Relaxed surfaces of NiTi2Te4 (P2/c)

Miller indices refer to the conventional cell with roughly a = 6.2 Å, b = 7.8 Å, c = 6.7 Å, beta = 90.3°. A slab's termination, or an adsorbate's site, needn't be the most stable one. Unless it was free, the lattice is the bulk crystal's, which may come from another functional.

A (100) slab with H added as an adsorbate (1 H, 4 Ni, 16 Te and 8 Ti atoms, net moment 1.4 μB), relaxed in r2SCAN with the first 15 atoms held:
29
Lattice="6.7061 0 0 0 7.698 0 0 0 27.3861" pbc="T T F"
Ni 1.709 0.951 7.068
Te 4.093 0.939 7.517
Te 0.495 2.997 7.531
Te 0.499 6.598 7.512
Te 3.875 4.805 7.593
Ti 1.712 0.957 9.324
Ti 5.016 2.9 9.257
Ti 1.676 4.813 9.28
Ti 5.045 6.676 9.275
Te 6.157 0.956 10.932
Te 2.808 2.89 10.93
Te 6.165 4.776 10.942
Te 2.796 6.726 10.958
Ni 5.055 6.684 12.409
Ni 1.674 1.014 12.477
Te 3.929 0.954 13.909
Te 3.939 4.783 13.931
Te 0.555 2.92 13.959
Te 0.572 6.739 13.957
Ti 5.003 6.72 15.55
Ti 1.69 1.039 15.596
Ti 5.014 2.851 15.618
Ti 1.77 4.807 15.602
Te 6.164 0.962 17.35
Te 2.833 2.887 17.313
Te 6.257 4.681 17.295
Te 2.674 6.783 17.335
Ni 4.981 6.58 18.077
H 4.35 5.487 18.811

A (100) slab with OH added as an adsorbate (1 H, 4 Ni, 1 O, 16 Te and 8 Ti atoms, net moment 0.5 μB), relaxed in r2SCAN with the first 15 atoms held:
30
Lattice="6.7061 0 0 0 7.698 0 0 0 27.3861" pbc="T T F"
Ni 1.709 0.951 7.068
Te 4.093 0.939 7.517
Te 0.495 2.997 7.531
Te 0.499 6.598 7.512
Te 3.875 4.805 7.593
Ti 1.712 0.957 9.324
Ti 5.016 2.9 9.257
Ti 1.676 4.813 9.28
Ti 5.045 6.676 9.275
Te 6.157 0.956 10.932
Te 2.808 2.89 10.93
Te 6.165 4.776 10.942
Te 2.796 6.726 10.958
Ni 5.055 6.684 12.409
Ni 1.674 1.014 12.477
Te 3.939 0.957 13.93
Te 0.556 2.917 13.961
Te 3.93 4.814 13.955
Te 0.56 6.742 13.959
Ti 1.705 1.01 15.597
Ti 5.014 2.895 15.62
Ti 1.736 4.803 15.621
Ti 5.016 6.736 15.679
Te 6.182 1.019 17.337
Te 2.819 2.893 17.313
Te 6.21 4.751 17.299
Te 2.721 6.769 17.333
Ni 5.023 6.719 18.347
O 4.915 6.362 20.088
H 4.14 6.699 20.549

A (100) slab (4 Ni, 16 Te and 8 Ti atoms, net moment 0.6 μB), relaxed in r2SCAN with the first 15 atoms held:
28
Lattice="6.7061 0 0 0 7.698 0 0 0 27.3861" pbc="T T F"
Ni 1.709 0.951 7.068
Te 4.093 0.939 7.517
Te 0.495 2.997 7.531
Te 0.499 6.598 7.512
Te 3.875 4.805 7.593
Ti 1.712 0.957 9.324
Ti 5.016 2.9 9.257
Ti 1.676 4.813 9.28
Ti 5.045 6.676 9.275
Te 6.157 0.956 10.932
Te 2.808 2.89 10.93
Te 6.165 4.776 10.942
Te 2.796 6.726 10.958
Ni 5.055 6.684 12.409
Ni 1.674 1.014 12.477
Te 3.933 0.971 13.927
Te 0.564 2.921 13.942
Te 3.921 4.807 13.955
Te 0.573 6.742 13.951
Ti 1.684 1.02 15.609
Ti 5.053 2.884 15.604
Ti 1.712 4.799 15.626
Ti 5.019 6.74 15.56
Te 2.853 2.892 17.29
Te 6.228 1.1 17.372
Te 6.233 4.7 17.352
Te 2.635 6.758 17.367
Ni 5.02 6.747 17.814
